Relaxed structures: Fd-3m LaPt2(100) on Pnma Ca2Sn(001)

4 cells of LaPt2(100) on 3 of Ca2Sn(001), with [001] along [100]; the film is strained by +1.4% and −3.1% in the plane and +1.4% along its normal. The learned potential PET-MAD placed the film on the substrate, for up to three pairs of terminations. DFT then relaxed up to 6 Å on each side of the interface, with the rest of the substrate held and the rest of the film rigid, and the same atoms of each slab alone.

The interface (60 Ca, 24 La, 48 Pt and 30 Sn atoms), relaxed in r2SCAN+rVV10:
162
Lattice="0 7.9072 0 -15.1215 0 0 0 0 48" pbc="T T F"
Ca -11.342 3.78 6.6
Ca -6.301 3.78 6.6
Ca -1.261 3.78 6.6
Sn -13.862 2.051 7.165
Sn -8.821 2.051 7.165
Sn -3.781 2.051 7.165
Ca -13.869 6.814 7.296
Ca -8.829 6.814 7.296
Ca -3.788 6.814 7.296
Ca -11.343 1.148 8.762
Ca -6.302 1.148 8.762
Ca -1.262 1.148 8.762
Sn -11.347 5.927 9.065
Sn -6.306 5.927 9.065
Sn -1.266 5.927 9.065
Ca -13.861 3.787 9.846
Ca -8.821 3.787 9.846
Ca -3.78 3.787 9.846
Ca -13.859 7.76 11.055
Ca -8.818 7.76 11.055
Ca -3.778 7.76 11.055
Sn -11.341 1.98 11.799
Sn -6.301 1.98 11.799
Sn -1.26 1.98 11.799
Ca -11.341 5.196 12.164
Ca -6.301 5.196 12.164
Ca -1.26 5.196 12.164
Ca -13.861 2.712 13.517
Ca -8.821 2.712 13.517
Ca -3.78 2.712 13.517
Sn -13.861 5.927 13.882
Sn -8.821 5.927 13.882
Sn -3.78 5.927 13.882
Ca -11.341 0.179 14.591
Ca -6.301 0.179 14.591
Ca -1.26 0.179 14.591
Ca -11.341 4.132 15.855
Ca -6.301 4.132 15.855
Ca -1.26 4.132 15.855
Sn -13.861 1.973 16.564
Sn -8.821 1.973 16.564
Sn -3.78 1.973 16.564
Ca -13.861 6.665 16.93
Ca -8.821 6.665 16.93
Ca -3.78 6.665 16.93
Ca -11.341 1.242 18.283
Ca -6.301 1.242 18.283
Ca -1.26 1.242 18.283
Sn -11.341 5.934 18.648
Sn -6.301 5.934 18.648
Sn -1.26 5.934 18.648
Ca -13.861 3.775 19.357
Ca -8.821 3.775 19.357
Ca -3.78 3.775 19.357
Ca -13.861 7.728 20.621
Ca -8.821 7.728 20.621
Ca -3.78 7.728 20.621
Sn -11.341 1.98 21.33
Sn -6.301 1.98 21.33
Sn -1.26 1.98 21.33
Ca -11.341 5.196 21.695
Ca -6.301 5.196 21.695
Ca -1.26 5.196 21.695
Ca -13.861 2.712 23.048
Ca -8.821 2.712 23.048
Ca -3.78 2.712 23.048
Sn -13.861 5.927 23.413
Sn -8.821 5.927 23.413
Sn -3.78 5.927 23.413
Ca -6.173 0.2 24.128
Ca -1.211 0.191 24.152
Ca -11.491 0.125 24.263
Ca -1.216 4.029 25.219
Ca -6.186 4.126 25.306
Ca -11.508 4.276 25.35
Sn -3.774 1.843 25.913
Sn -14.126 1.826 26.142
Sn -8.752 2.026 26.053
Ca -8.692 6.94 26.234
Ca -3.581 6.575 26.641
Ca -14.088 6.736 27.547
Ca -11.474 1.456 27.8
Sn -11.117 6.279 27.891
Ca -5.902 1.302 28.037
Sn -6.31 6.078 28.024
Ca -1.727 1.628 28.154
Ca -8.687 4.082 28.232
Sn -1.291 4.885 28.379
Ca -4.314 4.191 29.541
La -8.793 7.558 30.008
Ca -11.62 4.481 30.204
Pt -12.775 7.154 30.248
Pt -14.759 5.301 30.439
Pt -5.404 7.224 30.368
Pt -3.674 1.403 30.524
Pt -1.641 3.297 30.515
Pt -7.107 5.065 30.529
Pt -11.186 1.448 30.603
La -14.103 1.987 30.841
Pt -8.982 3.11 30.757
La -2.298 6.584 31.107
La -6.322 2.238 31.666
Pt -1.517 1.286 32.4
Pt -5.164 5.299 32.427
Pt -14.635 7.302 32.357
Pt -3.405 3.267 32.547
Pt -7.113 7.206 32.528
Pt -9.166 1.134 32.58
Pt -13.027 5.088 32.553
Pt -11.001 3.184 32.66
La -11.823 0.015 33.132
La -0.579 4.209 33.301
La -8.409 4.513 33.256
La -4.295 0.22 33.431
Pt -1.504 7.144 34.34
Pt -14.777 1.275 34.423
Pt -5.358 3.287 34.432
Pt -7.198 1.276 34.474
Pt -12.888 3.195 34.5
Pt -11.079 5.231 34.512
Pt -3.415 5.2 34.473
Pt -9.046 7.183 34.521
La -10.072 2.213 35.388
La -2.463 2.243 35.39
La -6.267 6.146 35.401
La -13.865 6.235 35.376
Pt -12.849 1.282 36.401
Pt -5.289 1.282 36.401
Pt -14.76 3.242 36.405
Pt -7.199 3.242 36.405
Pt -9.069 5.236 36.401
Pt -1.508 5.236 36.401
Pt -10.979 7.196 36.405
Pt -3.418 7.196 36.405
La -8.135 0.308 37.352
La -0.575 0.308 37.352
La -11.916 4.262 37.352
La -4.355 4.262 37.352
Pt -9.183 3.221 38.309
Pt -1.622 3.221 38.309
Pt -12.963 7.175 38.309
Pt -5.402 7.175 38.309
Pt -11.016 1.155 38.483
Pt -3.456 1.155 38.483
Pt -14.797 5.109 38.483
Pt -7.236 5.109 38.483
La -13.799 2.314 39.347
La -6.238 2.314 39.347
La -10.019 6.268 39.347
La -2.458 6.268 39.347
Pt -8.964 1.311 40.328
Pt -1.403 1.311 40.328
Pt -11.103 3.216 40.306
Pt -3.542 3.216 40.306
Pt -12.744 5.265 40.328
Pt -5.184 5.265 40.328
Pt -14.883 7.169 40.306
Pt -7.322 7.169 40.306
La -8.659 3.813 41.394
La -1.099 3.813 41.394
La -12.44 7.766 41.394
La -4.879 7.766 41.394

The strained slab of Fd-3m LaPt2(100) alone (24 La and 48 Pt atoms), relaxed in r2SCAN+rVV10:
72
Lattice="0 7.9072 0 -15.1215 0 0 0 0 24" pbc="T T F"
Pt -11.054 1.277 6.66
Pt -3.494 1.28 6.66
Pt -9.02 3.22 6.66
Pt -1.457 3.219 6.66
Pt -14.824 5.222 6.657
Pt -7.261 5.221 6.656
Pt -12.785 7.162 6.665
Pt -5.225 7.165 6.666
La -13.869 2.186 6.994
La -6.31 2.187 6.992
La -9.985 6.26 6.991
La -2.427 6.258 6.994
Pt -9.114 1.232 8.499
Pt -1.554 1.231 8.499
Pt -10.963 3.262 8.499
Pt -3.402 3.263 8.5
Pt -12.894 5.18 8.5
Pt -5.332 5.182 8.5
Pt -14.74 7.214 8.499
Pt -7.18 7.213 8.499
La -11.93 0.267 9.348
La -4.369 0.268 9.349
La -8.149 4.222 9.342
La -0.589 4.221 9.342
Pt -14.779 1.273 10.409
Pt -7.218 1.273 10.409
Pt -12.853 3.233 10.418
Pt -5.292 3.233 10.418
Pt -11 5.224 10.409
Pt -3.439 5.225 10.409
Pt -9.076 7.186 10.418
Pt -1.514 7.186 10.418
La -10.058 2.243 11.376
La -2.497 2.243 11.376
La -13.839 6.19 11.376
La -6.278 6.191 11.376
Pt -12.852 1.283 12.367
Pt -5.291 1.283 12.367
Pt -14.762 3.243 12.371
Pt -7.201 3.243 12.371
Pt -9.071 5.236 12.367
Pt -1.51 5.236 12.367
Pt -10.981 7.196 12.371
Pt -3.421 7.196 12.371
La -8.137 0.309 13.318
La -0.577 0.309 13.318
La -11.918 4.263 13.318
La -4.357 4.263 13.318
Pt -9.185 3.222 14.274
Pt -1.624 3.222 14.274
Pt -12.965 7.176 14.274
Pt -5.404 7.176 14.274
Pt -11.019 1.156 14.448
Pt -3.458 1.156 14.448
Pt -14.799 5.109 14.448
Pt -7.238 5.109 14.448
La -13.801 2.315 15.313
La -6.24 2.315 15.313
La -10.021 6.268 15.313
La -2.46 6.268 15.313
Pt -8.966 1.312 16.294
Pt -1.405 1.312 16.294
Pt -11.105 3.216 16.272
Pt -3.544 3.216 16.272
Pt -12.747 5.265 16.294
Pt -5.186 5.265 16.294
Pt -14.885 7.17 16.272
Pt -7.325 7.17 16.272
La -8.662 3.813 17.36
La -1.101 3.813 17.36
La -12.442 7.767 17.36
La -4.881 7.767 17.36

The interface (60 Ca, 24 La, 48 Pt and 30 Sn atoms), relaxed in r2SCAN+rVV10:
162
Lattice="0 7.9072 0 -15.1215 0 0 0 0 48" pbc="T T F"
Ca -11.342 3.78 6.628
Ca -6.301 3.78 6.628
Ca -1.261 3.78 6.628
Sn -13.862 2.051 7.193
Sn -8.821 2.051 7.193
Sn -3.781 2.051 7.193
Ca -13.869 6.814 7.324
Ca -8.829 6.814 7.324
Ca -3.788 6.814 7.324
Ca -11.343 1.148 8.79
Ca -6.302 1.148 8.79
Ca -1.262 1.148 8.79
Sn -11.347 5.927 9.093
Sn -6.306 5.927 9.093
Sn -1.266 5.927 9.093
Ca -13.861 3.787 9.874
Ca -8.821 3.787 9.874
Ca -3.78 3.787 9.874
Ca -13.859 7.76 11.082
Ca -8.818 7.76 11.082
Ca -3.778 7.76 11.082
Sn -11.341 1.98 11.827
Sn -6.301 1.98 11.827
Sn -1.26 1.98 11.827
Ca -11.341 5.196 12.192
Ca -6.301 5.196 12.192
Ca -1.26 5.196 12.192
Ca -13.861 2.712 13.545
Ca -8.821 2.712 13.545
Ca -3.78 2.712 13.545
Sn -13.861 5.927 13.91
Sn -8.821 5.927 13.91
Sn -3.78 5.927 13.91
Ca -11.341 0.179 14.619
Ca -6.301 0.179 14.619
Ca -1.26 0.179 14.619
Ca -11.341 4.132 15.883
Ca -6.301 4.132 15.883
Ca -1.26 4.132 15.883
Sn -13.861 1.973 16.592
Sn -8.821 1.973 16.592
Sn -3.78 1.973 16.592
Ca -13.861 6.665 16.957
Ca -8.821 6.665 16.957
Ca -3.78 6.665 16.957
Ca -11.341 1.242 18.311
Ca -6.301 1.242 18.311
Ca -1.26 1.242 18.311
Sn -11.341 5.934 18.675
Sn -6.301 5.934 18.675
Sn -1.26 5.934 18.675
Ca -13.861 3.775 19.385
Ca -8.821 3.775 19.385
Ca -3.78 3.775 19.385
Ca -13.861 7.728 20.649
Ca -8.821 7.728 20.649
Ca -3.78 7.728 20.649
Sn -11.341 1.98 21.358
Sn -6.301 1.98 21.358
Sn -1.26 1.98 21.358
Ca -11.341 5.196 21.723
Ca -6.301 5.196 21.723
Ca -1.26 5.196 21.723
Ca -13.861 2.712 23.076
Ca -8.821 2.712 23.076
Ca -3.78 2.712 23.076
Sn -13.861 5.927 23.441
Sn -8.821 5.927 23.441
Sn -3.78 5.927 23.441
Ca -6.221 0.177 24.18
Ca -1.288 0.185 24.156
Ca -11.367 0.24 24.264
Ca -1.346 3.983 25.228
Ca -11.286 4.151 25.294
Ca -6.281 4.165 25.377
Sn -14.048 1.807 26.075
Sn -3.927 1.908 26.127
Sn -8.955 2.032 26.069
Ca -13.884 6.628 26.355
Ca -8.797 6.905 26.425
Ca -3.666 6.655 26.69
Ca -6.516 1.329 27.978
Ca -1.532 1.513 28.074
Sn -1.078 5.147 28.067
Ca -8.868 4.146 28.237
Sn -6.343 5.989 28.219
Sn -11.258 6.151 28.165
Ca -13.249 3.728 28.434
Ca -10.428 1.143 29.114
Ca -3.935 4.092 29.187
Pt -8.654 6.694 29.731
La -14.148 7.464 29.688
Pt -1.851 6.711 30.092
Pt -12.944 2.049 30.507
Pt -5.859 2.513 30.507
La -4.464 7.657 30.583
La -0.62 3.57 31.072
La -8.219 4.068 31.429
La -11.037 6.491 31.602
Pt -9.008 0.712 31.835
Pt -1.494 0.713 31.937
Pt -3.408 2.616 31.885
Pt -10.809 2.765 31.906
Pt -13.011 4.442 31.926
Pt -7.087 6.715 31.923
Pt -5.129 4.732 32.016
Pt -14.874 6.52 32.175
La -2.58 5.659 32.921
La -13.716 1.424 33.041
La -6.269 1.483 33.04
Pt -1.485 2.635 33.921
Pt -3.348 0.643 33.977
Pt -10.918 0.671 33.955
Pt -8.974 2.564 33.953
Pt -14.692 4.53 34.042
Pt -7.051 4.556 34.05
Pt -12.839 6.534 33.992
Pt -5.285 6.614 33.981
La -11.651 3.789 34.654
La -8.343 7.278 34.664
La -4.281 3.558 34.885
La -0.602 7.52 34.954
Pt -12.826 0.593 35.925
Pt -5.265 0.593 35.925
Pt -14.716 2.571 35.925
Pt -7.155 2.571 35.925
Pt -9.045 4.547 35.925
Pt -1.485 4.547 35.925
Pt -10.936 6.524 35.925
Pt -3.375 6.524 35.925
La -10.013 1.562 36.917
La -2.453 1.562 36.917
La -13.794 5.515 36.917
La -6.233 5.515 36.917
Pt -14.7 0.633 37.909
Pt -7.139 0.633 37.909
Pt -12.805 2.591 37.902
Pt -5.245 2.591 37.902
Pt -10.919 4.586 37.909
Pt -3.358 4.586 37.909
Pt -9.025 6.545 37.902
Pt -1.464 6.545 37.902
La -8.166 3.528 38.88
La -0.606 3.528 38.88
La -11.947 7.481 38.88
La -4.386 7.481 38.88
Pt -9.034 0.66 39.828
Pt -1.473 0.66 39.828
Pt -12.814 4.614 39.828
Pt -5.253 4.614 39.828
Pt -10.876 2.63 39.858
Pt -3.315 2.63 39.858
Pt -14.656 6.583 39.858
Pt -7.095 6.583 39.858
La -13.966 1.464 41.104
La -6.405 1.464 41.104
La -10.185 5.418 41.104
La -2.625 5.418 41.104
Pt -11.215 0.38 41.395
Pt -3.654 0.38 41.395
Pt -14.995 4.333 41.395
Pt -7.434 4.333 41.395

The strained slab of Fd-3m LaPt2(100) alone (24 La and 48 Pt atoms), relaxed in r2SCAN+rVV10:
72
Lattice="0 7.9072 0 -15.1215 0 0 0 0 25.6" pbc="T T F"
La -14.939 0.117 6.873
Pt -8.977 6.465 7.558
Pt -13.171 2.217 7.654
Pt -1.943 6.34 7.705
Pt -5.639 2.43 7.903
La -4.567 7.556 8.086
La -0.635 3.661 8.212
La -8.492 3.847 8.473
La -11.422 7.008 8.626
Pt -8.905 0.678 9.324
Pt -1.463 0.722 9.252
Pt -11.001 2.489 9.295
Pt -12.866 4.452 9.258
Pt -14.671 6.518 9.273
Pt -7.059 6.628 9.326
Pt -3.387 2.651 9.369
Pt -5.14 4.649 9.377
La -13.781 1.492 10.276
La -6.309 1.562 10.393
La -2.501 5.597 10.356
Pt -10.918 0.604 11.313
Pt -3.342 0.594 11.279
Pt -9.055 2.598 11.276
Pt -1.46 2.59 11.251
Pt -7.113 4.528 11.281
Pt -14.739 4.57 11.287
Pt -12.846 6.548 11.283
Pt -5.275 6.559 11.311
La -11.672 3.815 11.935
La -8.345 7.231 11.995
La -4.309 3.54 12.256
La -0.546 7.521 12.265
Pt -12.831 0.583 13.239
Pt -5.27 0.583 13.239
Pt -14.721 2.561 13.239
Pt -7.161 2.561 13.239
Pt -9.05 4.537 13.239
Pt -1.49 4.537 13.239
Pt -10.941 6.514 13.239
Pt -3.38 6.514 13.239
La -10.019 1.552 14.231
La -2.458 1.552 14.231
La -13.799 5.505 14.231
La -6.238 5.505 14.231
Pt -14.705 0.622 15.223
Pt -7.144 0.622 15.223
Pt -12.81 2.581 15.216
Pt -5.25 2.581 15.216
Pt -10.924 4.576 15.223
Pt -3.364 4.576 15.223
Pt -9.03 6.535 15.216
Pt -1.469 6.535 15.216
La -8.171 3.517 16.194
La -0.611 3.517 16.194
La -11.952 7.471 16.194
La -4.391 7.471 16.194
Pt -9.039 0.65 17.142
Pt -1.478 0.65 17.142
Pt -12.819 4.603 17.142
Pt -5.258 4.603 17.142
Pt -10.881 2.619 17.172
Pt -3.32 2.619 17.172
Pt -14.661 6.573 17.172
Pt -7.1 6.573 17.172
La -13.971 1.454 18.418
La -6.41 1.454 18.418
La -10.191 5.408 18.418
La -2.63 5.408 18.418
Pt -11.22 0.37 18.709
Pt -3.659 0.37 18.709
Pt -15 4.323 18.709
Pt -7.439 4.323 18.709

The interface (60 Ca, 24 La, 48 Pt and 30 Sn atoms), relaxed in r2SCAN+rVV10:
162
Lattice="0 7.9072 0 -15.1215 0 0 0 0 48" pbc="T T F"
Ca -11.342 3.78 6.717
Ca -6.301 3.78 6.717
Ca -1.261 3.78 6.717
Sn -13.862 2.051 7.282
Sn -8.821 2.051 7.282
Sn -3.781 2.051 7.282
Ca -13.869 6.814 7.413
Ca -8.829 6.814 7.413
Ca -3.788 6.814 7.413
Ca -11.343 1.148 8.879
Ca -6.302 1.148 8.879
Ca -1.262 1.148 8.879
Sn -11.347 5.927 9.182
Sn -6.306 5.927 9.182
Sn -1.266 5.927 9.182
Ca -13.861 3.787 9.963
Ca -8.821 3.787 9.963
Ca -3.78 3.787 9.963
Ca -13.859 7.76 11.171
Ca -8.818 7.76 11.171
Ca -3.778 7.76 11.171
Sn -11.341 1.98 11.916
Sn -6.301 1.98 11.916
Sn -1.26 1.98 11.916
Ca -11.341 5.196 12.281
Ca -6.301 5.196 12.281
Ca -1.26 5.196 12.281
Ca -13.861 2.712 13.634
Ca -8.821 2.712 13.634
Ca -3.78 2.712 13.634
Sn -13.861 5.927 13.999
Sn -8.821 5.927 13.999
Sn -3.78 5.927 13.999
Ca -11.341 0.179 14.708
Ca -6.301 0.179 14.708
Ca -1.26 0.179 14.708
Ca -11.341 4.132 15.972
Ca -6.301 4.132 15.972
Ca -1.26 4.132 15.972
Sn -13.861 1.973 16.681
Sn -8.821 1.973 16.681
Sn -3.78 1.973 16.681
Ca -13.861 6.665 17.046
Ca -8.821 6.665 17.046
Ca -3.78 6.665 17.046
Ca -11.341 1.242 18.399
Ca -6.301 1.242 18.399
Ca -1.26 1.242 18.399
Sn -11.341 5.934 18.765
Sn -6.301 5.934 18.765
Sn -1.26 5.934 18.765
Ca -13.861 3.775 19.474
Ca -8.821 3.775 19.474
Ca -3.78 3.775 19.474
Ca -13.861 7.728 20.738
Ca -8.821 7.728 20.738
Ca -3.78 7.728 20.738
Sn -11.341 1.98 21.447
Sn -6.301 1.98 21.447
Sn -1.26 1.98 21.447
Ca -11.341 5.196 21.812
Ca -6.301 5.196 21.812
Ca -1.26 5.196 21.812
Ca -13.861 2.712 23.165
Ca -8.821 2.712 23.165
Ca -3.78 2.712 23.165
Sn -13.861 5.927 23.53
Sn -8.821 5.927 23.53
Sn -3.78 5.927 23.53
Ca -11.402 0.156 24.19
Ca -1.264 0.214 24.192
Ca -6.252 0.228 24.4
Ca -11.31 4.2 25.396
Ca -6.255 4.162 25.477
Ca -1.307 4.049 25.56
Sn -13.975 1.912 26.246
Sn -8.621 2.041 26.249
Sn -3.736 2.041 26.247
Ca -8.826 6.847 26.378
Ca -14.019 6.586 26.533
Ca -3.676 6.782 26.561
Ca -11.26 1.401 27.716
Sn -6.345 6.161 27.993
Ca -1.366 1.048 28.059
Sn -11.308 6.027 28.096
Ca -8.837 4.153 28.616
Ca -5.737 1.359 28.709
Ca -3.941 4.232 28.817
Ca -13.479 3.75 29
Sn -1.194 5.757 29.126
La -8.802 0.06 29.827
La -13.572 7.662 29.867
Pt -11.648 2.03 30.507
Pt -11.915 5.573 30.847
La -1.726 2.703 31.068
La -6.242 5.55 31.25
Pt -4.733 2.974 31.298
Pt -9.282 5.769 31.347
Pt -1.081 7.541 31.369
Pt -6.8 1.204 31.546
Pt -2.879 5.337 31.537
La -9.22 3.043 31.705
Pt -14.166 1.76 31.763
La -14.45 4.838 32.106
La -3.86 0.223 32.399
La -11.42 0.191 32.713
Pt -8.653 1.088 33.649
Pt -1.114 1.282 33.604
Pt -3.002 3.239 33.599
Pt -12.19 5.39 33.648
Pt -14.247 7.345 33.583
Pt -6.565 7.315 33.586
Pt -4.684 5.331 33.663
Pt -10.743 3.181 33.913
La -5.92 2.503 34.322
La -9.193 5.939 34.353
La -1.854 6.139 34.466
La -13.488 2.363 34.582
Pt -2.988 1.266 35.531
Pt -14.263 5.222 35.519
Pt -8.574 3.186 35.6
Pt -1.084 3.254 35.584
Pt -6.644 5.217 35.587
Pt -12.408 7.242 35.643
Pt -4.809 7.241 35.62
Pt -10.447 1.158 35.653
La -7.64 0.296 36.573
La -0.079 0.296 36.573
La -11.42 4.25 36.573
La -3.859 4.25 36.573
Pt -12.353 1.277 37.541
Pt -4.792 1.277 37.541
Pt -14.262 3.251 37.531
Pt -6.701 3.251 37.531
Pt -8.573 5.23 37.541
Pt -1.012 5.23 37.541
Pt -10.482 7.204 37.531
Pt -2.921 7.204 37.531
La -9.537 2.269 38.628
La -1.976 2.269 38.628
La -13.317 6.223 38.628
La -5.756 6.223 38.628
Pt -14.25 1.291 39.447
Pt -6.689 1.291 39.447
Pt -12.373 3.251 39.447
Pt -4.812 3.251 39.447
Pt -10.469 5.244 39.447
Pt -2.909 5.244 39.447
Pt -8.593 7.204 39.447
Pt -1.032 7.204 39.447
La -11.431 0.297 41.027
La -3.871 0.297 41.027
La -7.651 4.25 41.027
La -0.09 4.25 41.027
Pt -8.654 1.307 41.298
Pt -1.093 1.307 41.298
Pt -10.42 3.245 41.305
Pt -2.86 3.245 41.305
Pt -12.435 5.26 41.298
Pt -4.874 5.26 41.298
Pt -14.201 7.198 41.305
Pt -6.64 7.198 41.305

The strained slab of Fd-3m LaPt2(100) alone (24 La and 48 Pt atoms), relaxed in r2SCAN+rVV10:
72
Lattice="0 7.9072 0 -15.1215 0 0 0 0 25.6" pbc="T T F"
La -5.276 3.939 7.099
La -1.457 1.666 7.685
La -13.435 6.15 7.838
La -8.294 7.169 7.935
La -9.087 3.266 8.287
Pt -6.67 1.581 8.516
Pt -2.817 4.821 8.603
Pt -3.985 2.238 8.733
Pt -10.732 5.643 8.72
Pt -14.073 1.096 8.777
Pt -1.168 6.977 8.785
La -4.481 7.319 8.757
Pt -12.712 3.372 8.892
Pt -6.89 4.981 9.121
La -11.401 0.369 9.802
La -0.22 4.211 9.897
Pt -8.711 1.192 10.488
Pt -0.989 1.311 10.714
Pt -14.289 7.114 10.728
Pt -10.543 3.226 10.763
Pt -4.699 5.271 10.797
Pt -6.721 7.254 10.759
Pt -2.905 3.237 10.887
Pt -12.356 5.243 10.853
La -5.891 2.386 11.261
La -9.262 5.906 11.462
La -2.122 6.44 11.632
La -13.336 2.262 11.76
Pt -10.433 1.182 12.664
Pt -2.89 1.264 12.735
Pt -8.559 3.173 12.698
Pt -14.287 5.229 12.72
Pt -6.631 5.197 12.73
Pt -12.371 7.212 12.709
Pt -4.833 7.271 12.72
Pt -0.999 3.229 12.757
La -7.621 0.273 13.681
La -0.06 0.273 13.681
La -11.401 4.226 13.681
La -3.84 4.226 13.681
Pt -12.334 1.253 14.649
Pt -4.773 1.253 14.649
Pt -14.243 3.227 14.639
Pt -6.683 3.227 14.639
Pt -8.554 5.207 14.649
Pt -0.993 5.207 14.649
Pt -10.463 7.181 14.639
Pt -2.902 7.181 14.639
La -9.518 2.246 15.736
La -1.957 2.246 15.736
La -13.298 6.199 15.736
La -5.738 6.199 15.736
Pt -14.231 1.267 16.554
Pt -6.67 1.267 16.554
Pt -12.354 3.227 16.555
Pt -4.793 3.227 16.555
Pt -10.45 5.221 16.554
Pt -2.89 5.221 16.554
Pt -8.574 7.181 16.555
Pt -1.013 7.181 16.555
La -11.413 0.273 18.134
La -3.852 0.273 18.134
La -7.632 4.227 18.134
La -0.071 4.227 18.134
Pt -8.635 1.283 18.405
Pt -1.075 1.283 18.405
Pt -10.401 3.221 18.412
Pt -2.841 3.221 18.412
Pt -12.416 5.237 18.405
Pt -4.855 5.237 18.405
Pt -14.182 7.175 18.412
Pt -6.621 7.175 18.412
